Relaxed surfaces of Ni2Si (P63/mmc)

Miller indices refer to the conventional cell with roughly a = 3.9 Å, c = 4.9 Å. A slab's termination, or an adsorbate's site, needn't be the most stable one. Unless it was free, the lattice is the bulk crystal's, which may come from another functional.

A (11-20) slab with S added as an adsorbate (40 Ni, 1 S and 20 Si atoms), relaxed in r2SCAN with the first 36 atoms held:
61
Lattice="4.9262 6.7025 0 -4.9262 6.7025 0 0 0 21.7194" pbc="T T F"
Ni -1.232 2.408 5.631
Ni 1.232 4.295 5.631
Ni -1.232 9.11 5.631
Ni 1.232 10.997 5.631
Si 1.232 2.025 5.669
Si -1.232 4.677 5.669
Si 1.232 8.728 5.669
Si -1.232 11.38 5.669
Ni 0 0 5.89
Ni -2.463 6.703 5.89
Ni 0 6.703 5.89
Ni 2.463 6.703 5.89
Si -3.695 5.513 7.564
Si 1.232 5.513 7.564
Si -1.232 7.892 7.564
Si 3.695 7.892 7.564
Ni -2.463 3.351 7.691
Ni 0 3.351 7.691
Ni 2.463 3.351 7.691
Ni -1.232 5.6 7.748
Ni 3.695 5.6 7.748
Ni -3.695 7.805 7.748
Ni 1.232 7.805 7.748
Ni 0 10.054 7.691
Ni 0 0 9.61
Ni -1.232 2.234 9.61
Si 1.232 2.234 9.61
Si -1.232 4.468 9.61
Ni 1.232 4.468 9.61
Ni -2.463 6.703 9.61
Ni 0 6.703 9.61
Ni 2.463 6.703 9.61
Ni -1.232 8.937 9.61
Si 1.232 8.937 9.61
Si -1.232 11.171 9.61
Ni 1.232 11.171 9.61
Ni -2.457 3.374 11.482
Ni -1.168 5.646 11.461
Ni 3.659 5.628 11.483
Ni -3.702 7.8 11.46
Ni 1.227 7.768 11.504
Ni -2.461 10.049 11.524
Ni 0.002 10.055 11.516
Si 1.246 5.485 11.643
Ni 0.009 3.371 11.66
Si -3.685 5.509 11.667
Si -1.216 7.913 11.679
Si 3.708 7.905 11.657
Ni 0.01 0.028 13.327
Ni -2.459 6.734 13.309
Si -1.406 4.623 13.448
Ni 0.002 6.549 13.45
Ni 2.475 6.698 13.438
Si 1.213 2.063 13.52
Si -1.084 11.379 13.529
Ni -1.412 2.382 13.593
Si 1.142 8.701 13.557
Ni -1.219 9.131 13.608
Ni 1.216 10.939 13.605
Ni 1.534 4.306 13.671
S 1.278 5.927 15.102

A (11-20) slab (16 Ni and 8 Si atoms), relaxed in RPBE with the first 12 atoms held:
24
Lattice="5.0311 0 0 0 6.8246 0 0 0 19.8903" pbc="T T F"
Ni 0 0 8.96
Ni 2.516 0 8.96
Si 1.258 2.275 8.96
Ni 3.773 2.275 8.96
Ni 1.258 4.55 8.96
Si 3.773 4.55 8.96
Ni 1.258 1.137 10.93
Si 3.773 1.137 10.93
Ni 0 3.412 10.93
Ni 2.516 3.412 10.93
Si 1.258 5.687 10.93
Ni 3.773 5.687 10.93
Ni 1.258 1.024 6.933
Si 3.773 1.314 6.902
Si 1.258 5.511 6.902
Ni 3.773 5.8 6.933
Ni 0 3.412 7.124
Ni 2.516 3.412 7.124
Ni 0 0 12.766
Ni 2.516 0 12.766
Si 1.258 2.099 12.988
Ni 3.773 2.388 12.957
Ni 1.258 4.437 12.957
Si 3.773 4.726 12.988

A (11-20) slab with H added as an adsorbate (1 H, 16 Ni and 8 Si atoms), relaxed in RPBE with the first 12 atoms held:
25
Lattice="5.0311 0 0 0 6.8246 0 0 0 19.8903" pbc="T T F"
Ni 1.258 1.024 5.683
Si 3.773 1.314 5.652
Si 1.258 5.511 5.652
Ni 3.773 5.8 5.683
Ni 0 3.412 5.874
Ni 2.516 3.412 5.874
Ni 0 0 7.71
Ni 2.516 0 7.71
Si 1.258 2.275 7.71
Ni 3.773 2.275 7.71
Ni 1.258 4.55 7.71
Si 3.773 4.55 7.71
Ni 1.258 1.122 9.597
Ni 3.773 5.749 9.596
Ni 0 3.44 9.714
Ni 2.516 3.44 9.714
Si 1.258 5.631 9.735
Si 3.773 1.239 9.833
Ni 0.018 6.798 11.549
Ni 2.498 6.798 11.549
Si 3.773 4.734 11.648
Si 1.258 2.121 11.666
Ni 3.773 2.448 11.811
Ni 1.258 4.46 11.797
H 1.258 6.033 12.516

A (11-20) slab with H added as an adsorbate (1 H, 16 Ni and 8 Si atoms), relaxed in RPBE with the first 12 atoms held:
25
Lattice="5.0311 0 0 0 6.8246 0 0 0 19.8903" pbc="T T F"
Ni 1.258 1.024 5.683
Si 3.773 1.314 5.652
Si 1.258 5.511 5.652
Ni 3.773 5.8 5.683
Ni 0 3.412 5.874
Ni 2.516 3.412 5.874
Ni 0 0 7.71
Ni 2.516 0 7.71
Si 1.258 2.275 7.71
Ni 3.773 2.275 7.71
Ni 1.258 4.55 7.71
Si 3.773 4.55 7.71
Ni 1.198 1.09 9.594
Ni 3.833 5.735 9.594
Ni 0 3.412 9.734
Ni 2.516 3.412 9.652
Si 3.748 1.229 9.808
Si 1.283 5.595 9.808
Ni 2.516 0 11.484
Ni 0 0 11.59
Si 1.248 2.075 11.67
Si 3.783 4.75 11.67
Ni 3.721 2.456 11.802
Ni 1.31 4.369 11.802
H 0 0 13.074

A (11-20) slab (16 Ni and 8 Si atoms), relaxed in RPBE with the first 12 atoms held:
24
Lattice="5.0311 0 0 0 6.8246 0 0 0 19.8903" pbc="T T F"
Ni 1.258 1.024 5.683
Si 3.773 1.314 5.652
Si 1.258 5.511 5.652
Ni 3.773 5.8 5.683
Ni 0 3.412 5.874
Ni 2.516 3.412 5.874
Ni 0 0 7.71
Ni 2.516 0 7.71
Si 1.258 2.275 7.71
Ni 3.773 2.275 7.71
Ni 1.258 4.55 7.71
Si 3.773 4.55 7.71
Ni 1.258 1.117 9.593
Ni 3.773 5.707 9.594
Ni 0 3.412 9.686
Ni 2.515 3.412 9.686
Si 3.773 1.214 9.795
Si 1.258 5.61 9.795
Ni 0 6.824 11.497
Ni 2.515 6.824 11.497
Si 1.258 2.066 11.699
Si 3.773 4.758 11.7
Ni 3.773 2.447 11.781
Ni 1.258 4.378 11.782

A (11-20) slab with O added as an adsorbate (16 Ni, 1 O and 8 Si atoms), relaxed in RPBE with the first 12 atoms held:
25
Lattice="5.0311 0 0 0 6.8246 0 0 0 19.8903" pbc="T T F"
Ni 1.258 1.024 5.683
Si 3.773 1.314 5.652
Si 1.258 5.511 5.652
Ni 3.773 5.8 5.683
Ni 0 3.412 5.874
Ni 2.516 3.412 5.874
Ni 0 0 7.71
Ni 2.516 0 7.71
Si 1.258 2.275 7.71
Ni 3.773 2.275 7.71
Ni 1.258 4.55 7.71
Si 3.773 4.55 7.71
Ni 1.355 1.146 9.639
Ni 5.026 3.396 9.615
Ni 3.707 5.695 9.604
Si 1.254 5.644 9.736
Si 3.796 1.205 9.759
Ni 2.522 3.406 9.827
Ni 0.023 6.821 11.405
Ni 2.552 6.739 11.556
Si 1.276 2.133 11.737
Ni 1.042 4.445 11.707
Si 3.704 4.728 11.699
Ni 4.032 2.443 11.813
O 2.477 1.583 12.767

A (11-20) slab with O added as an adsorbate (16 Ni, 1 O and 8 Si atoms), relaxed in RPBE with the first 12 atoms held:
25
Lattice="5.0311 0 0 0 6.8246 0 0 0 19.8903" pbc="T T F"
Ni 1.258 1.024 5.683
Si 3.773 1.314 5.652
Si 1.258 5.511 5.652
Ni 3.773 5.8 5.683
Ni 0 3.412 5.874
Ni 2.516 3.412 5.874
Ni 0 0 7.71
Ni 2.516 0 7.71
Si 1.258 2.275 7.71
Ni 3.773 2.275 7.71
Ni 1.258 4.55 7.71
Si 3.773 4.55 7.71
Ni 1.268 1.117 9.641
Ni 0.001 3.39 9.606
Ni 3.793 5.694 9.64
Si 3.797 1.217 9.739
Ni 2.524 3.42 9.721
Si 1.296 5.646 9.746
Ni 0.022 0.059 11.524
Ni 2.549 0.158 11.519
Si 1.29 2.113 11.717
Ni 1.119 4.37 11.659
Si 3.674 4.657 11.702
Ni 3.892 2.444 11.778
O 3.739 5.986 12.747

A (11-20) slab with CO added as an adsorbate (1 C, 16 Ni, 1 O and 8 Si atoms), relaxed in RPBE with the first 12 atoms held:
26
Lattice="5.0311 0 0 0 6.8246 0 0 0 19.8903" pbc="T T F"
Ni 1.258 1.024 5.683
Si 3.773 1.314 5.652
Si 1.258 5.511 5.652
Ni 3.773 5.8 5.683
Ni 0 3.412 5.874
Ni 2.516 3.412 5.874
Ni 0 0 7.71
Ni 2.516 0 7.71
Si 1.258 2.275 7.71
Ni 3.773 2.275 7.71
Ni 1.258 4.55 7.71
Si 3.773 4.55 7.71
Ni 1.258 1.111 9.614
Ni 3.772 5.77 9.602
Ni 0 3.44 9.725
Ni 2.513 3.441 9.725
Si 1.257 5.627 9.723
Si 3.773 1.251 9.819
Si 3.771 4.664 11.583
Ni 0.029 6.752 11.596
Ni 2.482 6.751 11.599
Si 1.255 2.124 11.672
Ni 3.771 2.397 11.818
Ni 1.255 4.473 11.832
C 1.256 6.062 13.034
O 1.254 6.158 14.214

A (11-20) slab with CO added as an adsorbate (1 C, 16 Ni, 1 O and 8 Si atoms), relaxed in RPBE with the first 12 atoms held:
26
Lattice="5.0311 0 0 0 6.8246 0 0 0 19.8903" pbc="T T F"
Ni 1.258 1.024 5.683
Si 3.773 1.314 5.652
Si 1.258 5.511 5.652
Ni 3.773 5.8 5.683
Ni 0 3.412 5.874
Ni 2.516 3.412 5.874
Ni 0 0 7.71
Ni 2.516 0 7.71
Si 1.258 2.275 7.71
Ni 3.773 2.275 7.71
Ni 1.258 4.55 7.71
Si 3.773 4.55 7.71
Ni 1.262 1.116 9.567
Ni 3.774 5.731 9.59
Si 3.774 1.255 9.824
Ni 2.531 3.407 9.761
Ni 5.017 3.403 9.755
Si 1.258 5.627 9.774
Ni 0.017 0.048 11.477
Ni 2.499 0.045 11.478
Si 1.26 2.167 11.577
Si 3.774 4.861 11.742
Ni 1.252 4.48 11.777
Ni 3.778 2.547 11.997
C 3.778 2.164 13.748
O 3.785 1.926 14.878

A (11-20) slab with CO added as an adsorbate (1 C, 40 Ni, 1 O and 20 Si atoms), relaxed in r2SCAN with the first 36 atoms held:
62
Lattice="4.9262 6.7025 0 -4.9262 6.7025 0 0 0 21.7194" pbc="T T F"
Ni -1.232 2.408 5.631
Ni 1.232 4.295 5.631
Ni -1.232 9.11 5.631
Ni 1.232 10.997 5.631
Si 1.232 2.025 5.669
Si -1.232 4.677 5.669
Si 1.232 8.728 5.669
Si -1.232 11.38 5.669
Ni 0 0 5.89
Ni -2.463 6.703 5.89
Ni 0 6.703 5.89
Ni 2.463 6.703 5.89
Si -3.695 5.513 7.564
Si 1.232 5.513 7.564
Si -1.232 7.892 7.564
Si 3.695 7.892 7.564
Ni -2.463 3.351 7.691
Ni 0 3.351 7.691
Ni 2.463 3.351 7.691
Ni -1.232 5.6 7.748
Ni 3.695 5.6 7.748
Ni -3.695 7.805 7.748
Ni 1.232 7.805 7.748
Ni 0 10.054 7.691
Ni 0 0 9.61
Ni -1.232 2.234 9.61
Si 1.232 2.234 9.61
Si -1.232 4.468 9.61
Ni 1.232 4.468 9.61
Ni -2.463 6.703 9.61
Ni 0 6.703 9.61
Ni 2.463 6.703 9.61
Ni -1.232 8.937 9.61
Si 1.232 8.937 9.61
Si -1.232 11.171 9.61
Ni 1.232 11.171 9.61
Ni 0.001 3.348 11.532
Ni -2.461 3.361 11.511
Ni 2.467 3.371 11.487
Ni -1.268 5.621 11.484
Ni 3.747 5.639 11.462
Ni -3.684 7.782 11.496
Ni 1.235 7.813 11.465
Si -3.686 5.51 11.602
Si 1.238 5.515 11.671
Si -1.213 7.905 11.653
Si 3.722 7.92 11.693
Ni 0.007 10.08 11.656
Ni -0.006 6.749 13.316
Ni 2.48 6.732 13.303
Ni -2.481 6.663 13.449
Ni 0.048 13.238 13.44
Si 1.13 2.016 13.543
Si -1.09 4.686 13.536
Si 1.211 8.764 13.546
Si -1.377 11.322 13.462
Ni -1.27 2.448 13.618
Ni 1.228 4.25 13.607
Ni -1.403 9.067 13.59
Ni 1.437 11.063 13.633
C -3.68 5.863 14.842
O -3.672 5.964 16.009

A (11-20) slab with CO added as an adsorbate (1 C, 40 Ni, 1 O and 20 Si atoms), relaxed in r2SCAN with the first 36 atoms held:
62
Lattice="4.9262 6.7025 0 -4.9262 6.7025 0 0 0 21.7194" pbc="T T F"
Ni -1.232 2.408 5.631
Ni 1.232 4.295 5.631
Ni -1.232 9.11 5.631
Ni 1.232 10.997 5.631
Si 1.232 2.025 5.669
Si -1.232 4.677 5.669
Si 1.232 8.728 5.669
Si -1.232 11.38 5.669
Ni 0 0 5.89
Ni -2.463 6.703 5.89
Ni 0 6.703 5.89
Ni 2.463 6.703 5.89
Si -3.695 5.513 7.564
Si 1.232 5.513 7.564
Si -1.232 7.892 7.564
Si 3.695 7.892 7.564
Ni -2.463 3.351 7.691
Ni 0 3.351 7.691
Ni 2.463 3.351 7.691
Ni -1.232 5.6 7.748
Ni 3.695 5.6 7.748
Ni -3.695 7.805 7.748
Ni 1.232 7.805 7.748
Ni 0 10.054 7.691
Ni 0 0 9.61
Ni -1.232 2.234 9.61
Si 1.232 2.234 9.61
Si -1.232 4.468 9.61
Ni 1.232 4.468 9.61
Ni -2.463 6.703 9.61
Ni 0 6.703 9.61
Ni 2.463 6.703 9.61
Ni -1.232 8.937 9.61
Si 1.232 8.937 9.61
Si -1.232 11.171 9.61
Ni 1.232 11.171 9.61
Ni -1.232 5.609 11.452
Ni 3.695 5.609 11.452
Ni -3.695 7.788 11.463
Ni 1.232 7.803 11.491
Ni -0.001 10.05 11.498
Ni 2.465 10.05 11.498
Ni 0.007 3.37 11.62
Ni 2.456 3.37 11.62
Si -3.695 5.485 11.687
Si 1.232 5.5 11.657
Si -1.235 7.889 11.651
Si 3.698 7.889 11.651
Ni -0.014 6.644 13.318
Ni 2.477 6.644 13.318
Ni -2.459 6.698 13.326
Ni 4.922 6.698 13.326
Si 1.232 1.997 13.546
Si -1.333 4.614 13.466
Si -1.13 11.316 13.466
Ni -1.34 2.353 13.592
Si 1.232 8.612 13.641
Ni -1.123 9.056 13.592
Ni 1.232 10.87 13.598
Ni 1.232 4.264 13.756
C 1.232 4.752 15.447
O 1.232 5.052 16.548

A (11-20) slab with C added as an adsorbate (1 C, 16 Ni and 8 Si atoms), relaxed in RPBE with the first 12 atoms held:
25
Lattice="5.0311 0 0 0 6.8246 0 0 0 19.8903" pbc="T T F"
Ni 1.258 1.024 5.683
Si 3.773 1.314 5.652
Si 1.258 5.511 5.652
Ni 3.773 5.8 5.683
Ni 0 3.412 5.874
Ni 2.516 3.412 5.874
Ni 0 0 7.71
Ni 2.516 0 7.71
Si 1.258 2.275 7.71
Ni 3.773 2.275 7.71
Ni 1.258 4.55 7.71
Si 3.773 4.55 7.71
Ni 1.242 1.153 9.624
Ni 2.516 3.412 9.589
Ni 3.789 5.672 9.624
Si 3.792 1.168 9.719
Si 1.239 5.657 9.719
Ni 0 3.412 9.842
Ni 0 0 11.473
Ni 2.516 0 11.487
Ni 3.509 2.297 11.729
Ni 1.522 4.528 11.729
Si 1.212 2.026 11.785
Si 3.82 4.798 11.785
C 0 3.412 12.078

A (11-20) slab with C added as an adsorbate (1 C, 16 Ni and 8 Si atoms), relaxed in RPBE with the first 12 atoms held:
25
Lattice="5.0311 0 0 0 6.8246 0 0 0 19.8903" pbc="T T F"
Ni 1.258 1.024 5.683
Si 3.773 1.314 5.652
Si 1.258 5.511 5.652
Ni 3.773 5.8 5.683
Ni 0 3.412 5.874
Ni 2.516 3.412 5.874
Ni 0 0 7.71
Ni 2.516 0 7.71
Si 1.258 2.275 7.71
Ni 3.773 2.275 7.71
Ni 1.258 4.55 7.71
Si 3.773 4.55 7.71
Ni 5.016 3.384 9.642
Ni 2.515 3.494 9.575
Ni 3.907 5.7 9.617
Ni 1.287 1.206 9.746
Si 1.331 5.678 9.689
Si 3.798 1.191 9.794
Ni 2.622 6.598 11.521
Si 3.782 4.524 11.633
Ni 0.114 6.666 11.595
Ni 1.28 4.387 11.661
Ni 2.914 2.282 11.764
Si 0.241 2.374 11.781
C 1.477 1.038 12.185

A (11-20) slab with OH added as an adsorbate (1 H, 16 Ni, 1 O and 8 Si atoms), relaxed in RPBE with the first 12 atoms held:
26
Lattice="5.0311 0 0 0 6.8246 0 0 0 19.8903" pbc="T T F"
Ni 1.258 1.024 5.683
Si 3.773 1.314 5.652
Si 1.258 5.511 5.652
Ni 3.773 5.8 5.683
Ni 0 3.412 5.874
Ni 2.516 3.412 5.874
Ni 0 0 7.71
Ni 2.516 0 7.71
Si 1.258 2.275 7.71
Ni 3.773 2.275 7.71
Ni 1.258 4.55 7.71
Si 3.773 4.55 7.71
Ni 5.014 3.401 9.598
Ni 3.81 5.717 9.579
Ni 1.316 1.199 9.66
Si 1.219 5.683 9.691
Si 3.735 1.246 9.816
Ni 2.511 3.458 9.845
Ni 2.439 6.685 11.409
Ni 4.995 0.076 11.47
Ni 1.005 4.487 11.666
Si 3.687 4.791 11.704
Si 1.245 2.131 11.823
Ni 4.017 2.524 11.808
O 2.319 2.14 13.225
H 2.371 1.268 13.661

A (11-20) slab with OH added as an adsorbate (1 H, 16 Ni, 1 O and 8 Si atoms), relaxed in RPBE with the first 12 atoms held:
26
Lattice="5.0311 0 0 0 6.8246 0 0 0 19.8903" pbc="T T F"
Ni 1.258 1.024 5.683
Si 3.773 1.314 5.652
Si 1.258 5.511 5.652
Ni 3.773 5.8 5.683
Ni 0 3.412 5.874
Ni 2.516 3.412 5.874
Ni 0 0 7.71
Ni 2.516 0 7.71
Si 1.258 2.275 7.71
Ni 3.773 2.275 7.71
Ni 1.258 4.55 7.71
Si 3.773 4.55 7.71
Ni 2.525 3.432 9.629
Ni 5.021 3.432 9.629
Ni 3.773 5.685 9.582
Ni 1.258 1.206 9.694
Si 3.773 1.163 9.734
Si 1.258 5.647 9.753
Ni 2.52 6.755 11.476
Ni 5.026 6.755 11.476
Si 3.773 4.655 11.647
Ni 3.773 2.329 11.689
Ni 1.258 4.229 11.695
Si 1.258 1.855 12.203
O 1.258 1.969 13.897
H 1.258 1.112 14.356

A (11-20) slab with O2H added as an adsorbate (1 H, 40 Ni, 2 O and 20 Si atoms), relaxed in r2SCAN with the first 36 atoms held:
63
Lattice="4.9262 6.7025 0 -4.9262 6.7025 0 0 0 21.7194" pbc="T T F"
Ni -1.232 2.408 5.631
Ni 1.232 4.295 5.631
Ni -1.232 9.11 5.631
Ni 1.232 10.997 5.631
Si 1.232 2.025 5.669
Si -1.232 4.677 5.669
Si 1.232 8.728 5.669
Si -1.232 11.38 5.669
Ni 0 0 5.89
Ni -2.463 6.703 5.89
Ni 0 6.703 5.89
Ni 2.463 6.703 5.89
Si -3.695 5.513 7.564
Si 1.232 5.513 7.564
Si -1.232 7.892 7.564
Si 3.695 7.892 7.564
Ni -2.463 3.351 7.691
Ni 0 3.351 7.691
Ni 2.463 3.351 7.691
Ni -1.232 5.6 7.748
Ni 3.695 5.6 7.748
Ni -3.695 7.805 7.748
Ni 1.232 7.805 7.748
Ni 0 10.054 7.691
Ni 0 0 9.61
Ni -1.232 2.234 9.61
Si 1.232 2.234 9.61
Si -1.232 4.468 9.61
Ni 1.232 4.468 9.61
Ni -2.463 6.703 9.61
Ni 0 6.703 9.61
Ni 2.463 6.703 9.61
Ni -1.232 8.937 9.61
Si 1.232 8.937 9.61
Si -1.232 11.171 9.61
Ni 1.232 11.171 9.61
Ni -1.227 5.599 11.471
Ni -3.76 7.791 11.483
Ni 1.224 7.808 11.453
Ni -2.471 10.007 11.467
Ni 0.012 10.029 11.502
Ni -2.464 3.373 11.567
Ni 0.009 3.387 11.58
Si -3.736 5.51 11.635
Si 1.251 5.534 11.623
Ni 3.69 5.514 11.569
Si -1.236 7.867 11.6
Si 3.706 7.854 11.644
Ni -2.444 6.722 13.292
Ni -0.002 6.719 13.321
Ni 2.434 6.811 13.313
Ni 0.03 0.053 13.407
Si 1.251 2.1 13.502
Si -1.161 4.675 13.527
Si 1.189 8.8 13.489
Ni -1.277 9.079 13.462
Ni -1.241 2.417 13.585
Ni 1.442 4.372 13.55
Ni 1.331 11.053 13.609
Si 3.247 5.303 14.734
O -0.043 11.896 14.678
O 2.826 5.282 16.316
H 3.552 5.215 16.944

A (11-20) slab with O2H added as an adsorbate (1 H, 40 Ni, 2 O and 20 Si atoms), relaxed in r2SCAN with the first 36 atoms held:
63
Lattice="4.9262 6.7025 0 -4.9262 6.7025 0 0 0 21.7194" pbc="T T F"
Ni -1.232 2.408 5.631
Ni 1.232 4.295 5.631
Ni -1.232 9.11 5.631
Ni 1.232 10.997 5.631
Si 1.232 2.025 5.669
Si -1.232 4.677 5.669
Si 1.232 8.728 5.669
Si -1.232 11.38 5.669
Ni 0 0 5.89
Ni -2.463 6.703 5.89
Ni 0 6.703 5.89
Ni 2.463 6.703 5.89
Si -3.695 5.513 7.564
Si 1.232 5.513 7.564
Si -1.232 7.892 7.564
Si 3.695 7.892 7.564
Ni -2.463 3.351 7.691
Ni 0 3.351 7.691
Ni 2.463 3.351 7.691
Ni -1.232 5.6 7.748
Ni 3.695 5.6 7.748
Ni -3.695 7.805 7.748
Ni 1.232 7.805 7.748
Ni 0 10.054 7.691
Ni 0 0 9.61
Ni -1.232 2.234 9.61
Si 1.232 2.234 9.61
Si -1.232 4.468 9.61
Ni 1.232 4.468 9.61
Ni -2.463 6.703 9.61
Ni 0 6.703 9.61
Ni 2.463 6.703 9.61
Ni -1.232 8.937 9.61
Si 1.232 8.937 9.61
Si -1.232 11.171 9.61
Ni 1.232 11.171 9.61
Ni -0.018 3.365 11.48
Ni -1.19 5.586 11.467
Ni 3.735 5.695 11.454
Ni -3.865 7.788 11.537
Ni 1.275 7.836 11.493
Ni 0.003 10.127 11.493
Ni -2.472 3.374 11.596
Si -3.647 5.493 11.649
Si 1.284 5.543 11.616
Si -1.148 7.858 11.557
Ni -2.479 9.997 11.57
Si 3.705 7.973 11.836
Ni -2.39 6.802 13.215
Ni 0.038 6.737 13.341
Ni 2.48 6.658 13.348
Si -1.483 11.226 13.38
Si -3.326 8.786 13.507
Ni -0.985 9.03 13.5
Ni 0.055 13.031 13.457
Ni 1.012 4.444 13.565
Si -1.296 4.817 13.576
Si 1.364 8.693 13.631
Ni -1.319 2.594 13.748
Ni 1.394 10.955 13.745
O 0.526 2.705 14.556
O 0.795 12.278 15.054
H 0.101 11.936 15.628

A (11-20) slab with O2H added as an adsorbate (1 H, 40 Ni, 2 O and 20 Si atoms), relaxed in r2SCAN with the first 36 atoms held:
63
Lattice="4.9262 6.7025 0 -4.9262 6.7025 0 0 0 21.7194" pbc="T T F"
Ni -1.232 2.408 5.631
Ni 1.232 4.295 5.631
Ni -1.232 9.11 5.631
Ni 1.232 10.997 5.631
Si 1.232 2.025 5.669
Si -1.232 4.677 5.669
Si 1.232 8.728 5.669
Si -1.232 11.38 5.669
Ni 0 0 5.89
Ni -2.463 6.703 5.89
Ni 0 6.703 5.89
Ni 2.463 6.703 5.89
Si -3.695 5.513 7.564
Si 1.232 5.513 7.564
Si -1.232 7.892 7.564
Si 3.695 7.892 7.564
Ni -2.463 3.351 7.691
Ni 0 3.351 7.691
Ni 2.463 3.351 7.691
Ni -1.232 5.6 7.748
Ni 3.695 5.6 7.748
Ni -3.695 7.805 7.748
Ni 1.232 7.805 7.748
Ni 0 10.054 7.691
Ni 0 0 9.61
Ni -1.232 2.234 9.61
Si 1.232 2.234 9.61
Si -1.232 4.468 9.61
Ni 1.232 4.468 9.61
Ni -2.463 6.703 9.61
Ni 0 6.703 9.61
Ni 2.463 6.703 9.61
Ni -1.232 8.937 9.61
Si 1.232 8.937 9.61
Si -1.232 11.171 9.61
Ni 1.232 11.171 9.61
Ni 2.451 3.347 11.502
Ni -2.469 3.373 11.47
Ni -0.004 3.368 11.469
Ni -1.157 5.634 11.523
Ni 3.731 5.59 11.495
Ni -3.767 7.809 11.5
Ni 1.121 7.775 11.454
Si -3.714 5.5 11.626
Si -1.284 7.913 11.619
Si 1.178 5.506 11.664
Si 3.643 7.919 11.723
Ni -0.013 10.041 11.68
Ni 2.381 6.612 13.252
Ni -2.524 6.676 13.251
Ni 4.905 6.682 13.371
Si 1.587 8.803 13.387
Ni -0.088 7.113 13.531
Si 0.984 1.991 13.59
Ni -1.162 2.692 13.603
Ni 1.161 4.247 13.588
Ni -1.732 9.047 13.614
Ni 1.538 11.027 13.644
Si -1.41 11.287 13.568
Si -1.086 4.914 13.697
O -0.092 11.709 14.487
O -0.85 8.129 15.025
H -0.222 8.706 15.475

A (11-20) slab with O2H added as an adsorbate (1 H, 40 Ni, 2 O and 20 Si atoms), relaxed in r2SCAN with the first 36 atoms held:
63
Lattice="4.9262 6.7025 0 -4.9262 6.7025 0 0 0 21.7194" pbc="T T F"
Ni -1.232 2.408 5.631
Ni 1.232 4.295 5.631
Ni -1.232 9.11 5.631
Ni 1.232 10.997 5.631
Si 1.232 2.025 5.669
Si -1.232 4.677 5.669
Si 1.232 8.728 5.669
Si -1.232 11.38 5.669
Ni 0 0 5.89
Ni -2.463 6.703 5.89
Ni 0 6.703 5.89
Ni 2.463 6.703 5.89
Si -3.695 5.513 7.564
Si 1.232 5.513 7.564
Si -1.232 7.892 7.564
Si 3.695 7.892 7.564
Ni -2.463 3.351 7.691
Ni 0 3.351 7.691
Ni 2.463 3.351 7.691
Ni -1.232 5.6 7.748
Ni 3.695 5.6 7.748
Ni -3.695 7.805 7.748
Ni 1.232 7.805 7.748
Ni 0 10.054 7.691
Ni 0 0 9.61
Ni -1.232 2.234 9.61
Si 1.232 2.234 9.61
Si -1.232 4.468 9.61
Ni 1.232 4.468 9.61
Ni -2.463 6.703 9.61
Ni 0 6.703 9.61
Ni 2.463 6.703 9.61
Ni -1.232 8.937 9.61
Si 1.232 8.937 9.61
Si -1.232 11.171 9.61
Ni 1.232 11.171 9.61
Ni -2.473 3.379 11.515
Ni -1.289 5.646 11.463
Ni 3.753 5.646 11.475
Ni -3.71 7.737 11.482
Ni 1.199 7.822 11.477
Ni -2.459 10.046 11.516
Ni -0.002 3.342 11.557
Si 1.197 5.526 11.63
Ni 0.004 10.079 11.572
Si -3.723 5.473 11.661
Si -1.29 7.911 11.713
Si 3.657 7.915 11.657
Ni -0.022 6.7 13.326
Ni 2.428 6.678 13.317
Ni -0.069 0.186 13.42
Si 1.363 2.094 13.439
Si -1.028 4.591 13.435
Ni -2.523 6.537 13.434
Si -1.252 11.368 13.473
Ni -1.425 2.4 13.591
Ni 1.323 4.326 13.583
Si 1.19 8.699 13.597
Ni -1.182 9.142 13.632
Ni 1.197 10.979 13.694
O -3.238 5.636 15.019
O -4.435 6.469 15.42
H -0.064 12.5 15.849

A (11-20) slab with O2H added as an adsorbate (1 H, 40 Ni, 2 O and 20 Si atoms), relaxed in r2SCAN with the first 36 atoms held:
63
Lattice="4.9262 6.7025 0 -4.9262 6.7025 0 0 0 21.7194" pbc="T T F"
Ni -1.232 2.408 5.631
Ni 1.232 4.295 5.631
Ni -1.232 9.11 5.631
Ni 1.232 10.997 5.631
Si 1.232 2.025 5.669
Si -1.232 4.677 5.669
Si 1.232 8.728 5.669
Si -1.232 11.38 5.669
Ni 0 0 5.89
Ni -2.463 6.703 5.89
Ni 0 6.703 5.89
Ni 2.463 6.703 5.89
Si -3.695 5.513 7.564
Si 1.232 5.513 7.564
Si -1.232 7.892 7.564
Si 3.695 7.892 7.564
Ni -2.463 3.351 7.691
Ni 0 3.351 7.691
Ni 2.463 3.351 7.691
Ni -1.232 5.6 7.748
Ni 3.695 5.6 7.748
Ni -3.695 7.805 7.748
Ni 1.232 7.805 7.748
Ni 0 10.054 7.691
Ni 0 0 9.61
Ni -1.232 2.234 9.61
Si 1.232 2.234 9.61
Si -1.232 4.468 9.61
Ni 1.232 4.468 9.61
Ni -2.463 6.703 9.61
Ni 0 6.703 9.61
Ni 2.463 6.703 9.61
Ni -1.232 8.937 9.61
Si 1.232 8.937 9.61
Si -1.232 11.171 9.61
Ni 1.232 11.171 9.61
Ni 0.003 3.333 11.489
Ni -1.174 5.591 11.482
Ni 3.791 5.661 11.461
Ni -3.77 7.765 11.501
Ni 1.252 7.801 11.462
Ni -2.465 10.05 11.478
Ni -2.457 3.368 11.551
Si -3.633 5.488 11.64
Si -1.184 7.891 11.615
Si 1.287 5.501 11.695
Si 3.731 7.93 11.723
Ni 0.012 10.076 11.66
Ni -2.394 6.754 13.266
Ni 0.039 6.762 13.334
Ni 2.514 6.765 13.315
Si 3.371 4.59 13.378
Si 1.261 8.787 13.523
Ni 0.083 13.146 13.493
Si 1.14 1.919 13.607
Ni -1.195 2.493 13.632
Ni 1.12 4.159 13.598
Si -1.109 4.754 13.606
Ni -1.383 9.053 13.569
Ni 1.55 11.038 13.69
O 0.597 12.023 15
H -3.03 6.535 15.72
O -3.609 5.87 16.135
